Relaxed structures: P-1 Nb2Se9(001) on F-43m CdS(100)

1 cell of Nb2Se9(001) on 4 of CdS(100), with [100] along [01-1]; the film is strained by +2.3% and −2.2% in the plane and +0.0% along its normal. The learned potential PET-MAD placed the film on the substrate, for up to three pairs of terminations. DFT then relaxed up to 6 Å on each side of the interface, with the rest of the substrate held and the rest of the film rigid, and the same atoms of each slab alone.

The interface (32 Cd, 12 Nb, 32 S and 54 Se atoms), relaxed in r2SCAN+rVV10:
130
Lattice="0 8.2902 0 -8.2902 0 0 0 0 64.8" pbc="T T F"
S -6.318 4.136 6.511
S -2.173 8.281 6.511
Cd -2.044 1.603 8.258
Cd -6.193 2.537 8.27
Cd -6.189 5.748 8.258
Cd -2.048 6.682 8.27
S -8.282 2.068 9.673
S -4.129 2.076 9.67
S -8.274 6.221 9.67
S -4.137 6.213 9.673
Cd -4.167 0.001 11.141
Cd -4.126 4.144 11.147
Cd -0.021 4.146 11.141
Cd -8.271 8.289 11.147
S -6.218 0 12.6
S -2.072 0 12.6
S -6.218 4.145 12.6
S -2.072 4.145 12.6
Cd -6.218 2.072 14.065
Cd -2.072 2.072 14.065
Cd -6.218 6.218 14.065
Cd -2.072 6.218 14.065
S -4.145 2.072 15.531
S 0 2.072 15.531
S -4.145 6.218 15.531
S 0 6.218 15.531
Cd -4.145 0 16.996
Cd 0 0 16.996
Cd -4.145 4.145 16.996
Cd 0 4.145 16.996
S -6.218 0 18.462
S -2.072 0 18.462
S -6.218 4.145 18.462
S -2.072 4.145 18.462
Cd -6.218 2.072 19.927
Cd -2.072 2.072 19.927
Cd -6.218 6.218 19.927
Cd -2.072 6.218 19.927
S -4.145 2.072 21.393
S 0 2.072 21.393
S -4.145 6.218 21.393
S 0 6.218 21.393
Cd -4.145 0 22.858
Cd 0 0 22.858
Cd -4.145 4.145 22.858
Cd 0 4.145 22.858
S -6.218 0 24.324
S -2.072 0 24.324
S -6.218 4.145 24.324
S -2.072 4.145 24.324
Cd -6.235 2.065 25.794
Cd -2.183 2.059 25.796
Cd -6.11 6.217 25.797
Cd -1.985 6.221 25.757
S -0.051 1.689 27.208
S -8.214 6.041 27.226
S -4.026 6.479 27.209
S -4.226 2.424 27.304
Cd -0.461 3.863 28.276
Cd -4.102 0.313 28.692
Cd -4.015 4.564 28.875
Cd -0.275 7.995 28.944
S -6.239 8.062 29.976
S -1.978 3.7 30.216
Se -1.723 6.04 30.402
Se -2.305 0.57 30.624
Se -5.505 6.031 30.759
Nb -3.351 6.91 32.174
Se -4.115 4.473 32.819
Se -5.316 8.169 33.226
Se -2.026 5.46 33.793
Se -3.336 0.183 34.404
Se -6.923 5.269 34.923
Nb -4.42 6.094 34.881
Se -3.692 3.875 36.191
Se -6.497 7.165 36.258
Se -6.729 2.413 36.844
Nb -5.759 4.921 37.298
Se -3.273 5.892 37.276
Se -5.453 1.234 38.488
Se -0.689 0.298 38.721
Se -8.08 5.024 38.697
Se -1.849 2.306 38.832
Nb -7.58 2.432 39.46
Se -5.174 3.658 39.577
Se -6.171 6.101 39.608
Se -2.703 5.8 40.998
Se -3.702 8.248 41.029
Nb -1.295 1.181 41.144
Se -7.027 1.307 41.772
Se -8.188 3.315 41.885
Se -0.796 6.881 41.908
Se -3.423 2.378 42.116
Se -5.563 5.903 43.254
Nb -3.138 6.943 43.329
Se -2.163 1.183 43.743
Se -2.205 4.744 44.437
Se -5.321 7.856 44.503
Se -5.363 3.126 45.197
Nb -4.389 5.656 45.61
Se -1.963 6.697 45.685
Se -4.104 1.929 46.823
Se -6.731 5.719 47.032
Se -7.63 0.994 47.055
Se -0.5 3.002 47.167
Nb -6.231 3.127 47.795
Se -3.825 4.354 47.911
Se -4.822 6.797 47.942
Se -1.354 6.496 49.332
Se -2.353 0.653 49.364
Nb -8.236 1.877 49.478
Se -5.678 2.003 50.106
Se -6.839 4.01 50.219
Se -7.737 7.576 50.242
Se -2.074 3.073 50.451
Se -4.094 6.569 51.582
Nb -1.758 7.684 51.671
Se -0.833 1.914 52.084
Se -3.984 0.315 52.773
Se -0.886 5.47 52.837
Se -4.438 4.191 53.688
Nb -3.015 6.505 54.038
Se -0.53 7.456 53.982
Se -3.702 2.072 54.953
Se -5.186 6.737 55.558
Nb -4.138 4.278 56.229
Se -3.383 8.112 56.186
Se -1.95 5.206 56.315
Se -4.19 2.746 58.271
Se -5.612 4.573 58.257

The strained slab of P-1 Nb2Se9(001) alone (12 Nb and 54 Se atoms), relaxed in r2SCAN+rVV10:
66
Lattice="0 8.2902 0 -8.2902 0 0 0 0 40.96" pbc="T T F"
Se -2.697 0.585 6.79
Se -0.546 8.092 7.299
Se -3.371 5.499 8.725
Nb -2.446 7.969 9.164
Se -0.24 0.915 9.369
Se -4.825 0.437 9.757
Se -1.584 5.784 10.198
Se -6.527 5.374 10.736
Nb -4.117 6.389 11.086
Se -3.244 0.537 11.5
Se -3.562 3.938 12.13
Se -6.469 7.144 12.271
Se -6.707 2.425 12.81
Nb -5.695 4.9 13.267
Se -3.224 5.817 13.473
Se -5.429 1.217 14.455
Se -0.664 0.282 14.687
Se -8.055 5.008 14.664
Se -1.824 2.29 14.799
Nb -7.556 2.416 15.427
Se -5.149 3.642 15.543
Se -6.146 6.085 15.574
Se -2.678 5.784 16.965
Se -3.677 8.232 16.996
Nb -1.271 1.165 17.111
Se -7.002 1.291 17.738
Se -8.163 3.298 17.851
Se -0.771 6.864 17.874
Se -3.398 2.361 18.083
Se -5.538 5.887 19.221
Nb -3.113 6.927 19.295
Se -2.139 1.167 19.709
Se -2.18 4.728 20.403
Se -5.296 7.84 20.47
Se -5.338 3.109 21.164
Nb -4.364 5.64 21.577
Se -1.938 6.68 21.651
Se -4.08 1.913 22.789
Se -7.605 0.978 23.021
Se -6.706 5.703 22.998
Se -0.475 2.986 23.133
Nb -6.207 3.111 23.761
Se -3.8 4.337 23.878
Se -4.797 6.78 23.909
Se -2.328 0.637 25.33
Se -1.329 6.48 25.299
Nb -8.212 1.861 25.445
Se -5.653 1.986 26.072
Se -6.814 3.994 26.185
Se -7.712 7.56 26.209
Se -2.049 3.057 26.417
Se -4.069 6.553 27.549
Nb -1.733 7.668 27.638
Se -0.808 1.898 28.051
Se -3.959 0.298 28.739
Se -0.861 5.453 28.804
Se -4.413 4.175 29.654
Se -0.505 7.44 29.948
Nb -2.99 6.489 30.004
Se -3.677 2.056 30.919
Se -5.161 6.721 31.525
Nb -4.113 4.261 32.196
Se -3.358 8.096 32.153
Se -1.926 5.189 32.282
Se -4.165 2.73 34.237
Se -5.587 4.557 34.224

The interface (32 Cd, 12 Nb, 32 S and 54 Se atoms), relaxed in r2SCAN+rVV10:
130
Lattice="0 8.2902 0 -8.2902 0 0 0 0 64" pbc="T T F"
Cd -4.143 4.137 6.594
Cd -8.288 8.282 6.594
S -6.468 4.144 6.798
S -1.817 4.143 6.795
S -5.963 8.288 6.795
S -2.323 8.289 6.798
Cd -6.217 2.069 8.285
Cd -2.072 2.071 8.288
Cd -6.217 6.216 8.288
Cd -2.072 6.214 8.285
S -4.145 2.085 9.77
S 0.001 2.061 9.771
S -4.144 6.206 9.771
S 0 6.23 9.77
Cd -4.145 0 11.22
Cd 0 0 11.22
Cd -4.145 4.145 11.22
Cd 0 4.145 11.22
S -6.218 0 12.686
S -2.072 0 12.686
S -6.218 4.145 12.686
S -2.072 4.145 12.686
Cd -6.218 2.072 14.151
Cd -2.072 2.072 14.151
Cd -6.218 6.218 14.151
Cd -2.072 6.218 14.151
S -4.145 2.072 15.617
S 0 2.072 15.617
S -4.145 6.218 15.617
S 0 6.218 15.617
Cd -4.145 0 17.082
Cd 0 0 17.082
Cd -4.145 4.145 17.082
Cd 0 4.145 17.082
S -6.218 0 18.548
S -2.072 0 18.548
S -6.218 4.145 18.548
S -2.072 4.145 18.548
Cd -6.218 2.072 20.013
Cd -2.072 2.072 20.013
Cd -6.218 6.218 20.013
Cd -2.072 6.218 20.013
S -4.145 2.072 21.479
S 0 2.072 21.479
S -4.145 6.218 21.479
S 0 6.218 21.479
Cd -4.145 0 22.944
Cd 0 0 22.944
Cd -4.145 4.145 22.944
Cd 0 4.145 22.944
S -2.059 4.123 24.395
S -6.232 4.159 24.383
S -2.082 8.25 24.414
S -6.21 8.259 24.417
Cd -6.242 2.096 25.837
Cd -2.008 2.052 25.865
Cd -6.347 6.18 25.909
Cd -2.034 6.168 25.89
S -4.137 2.314 27.297
S -4.186 5.957 27.319
S -8.245 1.768 27.351
S -0.046 6.386 27.476
Cd -4.152 8.285 27.529
Cd -0.184 4.066 27.977
Se -1.811 3.156 30.172
Se -3.749 4.412 30.186
Se -1.098 7.086 31.662
Se -6.553 5.744 31.883
Nb -2.09 4.963 32.006
Se -7.908 3.945 32.678
Se -4.316 5.747 33.12
Se -7.157 0.353 34.047
Nb -8.137 6.188 34.032
Se -2.181 4.918 34.526
Se -0.881 0.083 35.181
Se -6.028 5.293 35.319
Se -4.452 0.188 35.99
Nb -6.972 7.534 36.428
Se -8.055 5.194 36.534
Se -3.28 7.228 37.623
Se -7.07 1.565 37.832
Se -2.345 2.463 37.856
Se -4.353 3.624 37.968
Nb -4.478 1.065 38.596
Se -5.704 6.949 38.712
Se -8.147 7.946 38.743
Se -7.847 4.478 40.133
Se -2.004 5.477 40.165
Nb -3.228 3.07 40.279
Se -3.353 0.511 40.907
Se -5.361 1.672 41.02
Se -0.637 2.571 41.043
Se -4.424 5.198 41.252
Se -7.949 7.338 42.389
Nb -0.699 4.913 42.464
Se -3.23 3.938 42.878
Se -6.79 3.98 43.572
Se -1.612 7.096 43.638
Se -5.172 7.138 44.332
Nb -7.702 6.163 44.745
Se -0.453 3.738 44.82
Se -3.975 5.879 45.958
Se -7.766 0.215 46.167
Se -3.04 1.114 46.19
Se -5.048 2.275 46.302
Nb -5.174 8.006 46.93
Se -6.4 5.6 47.046
Se -0.553 6.597 47.077
Se -0.252 3.129 48.467
Se -2.7 4.128 48.499
Nb -3.923 1.721 48.613
Se -4.049 7.452 49.241
Se -6.056 0.323 49.354
Se -1.332 1.222 49.377
Se -5.119 3.849 49.586
Se -0.326 5.869 50.717
Nb -1.44 3.532 50.806
Se -3.961 2.608 51.219
Se -2.361 5.759 51.908
Se -7.516 2.661 51.972
Se -6.237 6.213 52.823
Se -1.212 2.304 53.117
Nb -0.261 4.79 53.173
Se -4.119 5.476 54.088
Se -0.493 6.96 54.693
Se -1.868 5.158 55.321
Nb -6.324 5.913 55.364
Se -7.252 3.725 55.45
Se -4.792 5.965 57.406
Se -6.62 7.387 57.392
